Relaxed structures from a DFT study of gaseous SiMe(OEt); name: ethoxo(methyl)silicon

They can include metastable forms and fragments. An ion may have rearranged or come apart. Learned potentials proposed many of the starting structures.

The neutral form of SiMe(OEt) (3 C, 8 H, 1 O and 1 Si atoms, singlet), relaxed in ωB97X-D3(BJ):
13
pbc="F F F"
Si 0.404 1.453 -0.727
C 1.811 2.023 0.397
H 2.473 1.174 0.64
H 1.396 2.391 1.352
H 2.412 2.825 -0.058
C -0.873 -1.974 -0.323
C -1.309 -0.536 -0.104
O -0.194 0.272 0.267
H -0.16 -2.041 -1.159
H -1.743 -2.609 -0.558
H -0.385 -2.372 0.58
H -2.05 -0.474 0.71
H -1.782 -0.131 -1.018

The cation of SiMe(OEt) (3 C, 8 H, 1 O and 1 Si atoms, charge +1, doublet), relaxed in ωB97X-D3(BJ):
13
pbc="F F F"
Si 1.147 0.527 -0.136
C 1.899 2.125 0.422
H 1.836 2.142 1.524
H 1.278 2.936 0.004
H 2.941 2.218 0.089
C -0.933 -1.884 -0.642
C -1.404 -0.684 0.147
O -0.347 0.317 0.289
H -0.636 -1.601 -1.665
H -1.756 -2.61 -0.725
H -0.093 -2.39 -0.141
H -1.696 -0.94 1.175
H -2.236 -0.156 -0.339

The anion of SiMe(OEt) (3 C, 8 H, 1 O and 1 Si atoms, charge -1, doublet), relaxed in ωB97X-D3(BJ):
13
pbc="F F F"
Si 0.399 1.452 -0.784
C 1.825 2.023 0.405
H 2.515 1.19 0.637
H 1.424 2.403 1.363
H 2.412 2.833 -0.066
C -0.884 -1.977 -0.329
C -1.304 -0.53 -0.078
O -0.221 0.251 0.33
H -0.121 -2.007 -1.125
H -1.743 -2.601 -0.636
H -0.442 -2.412 0.583
H -2.095 -0.505 0.703
H -1.765 -0.121 -1.003
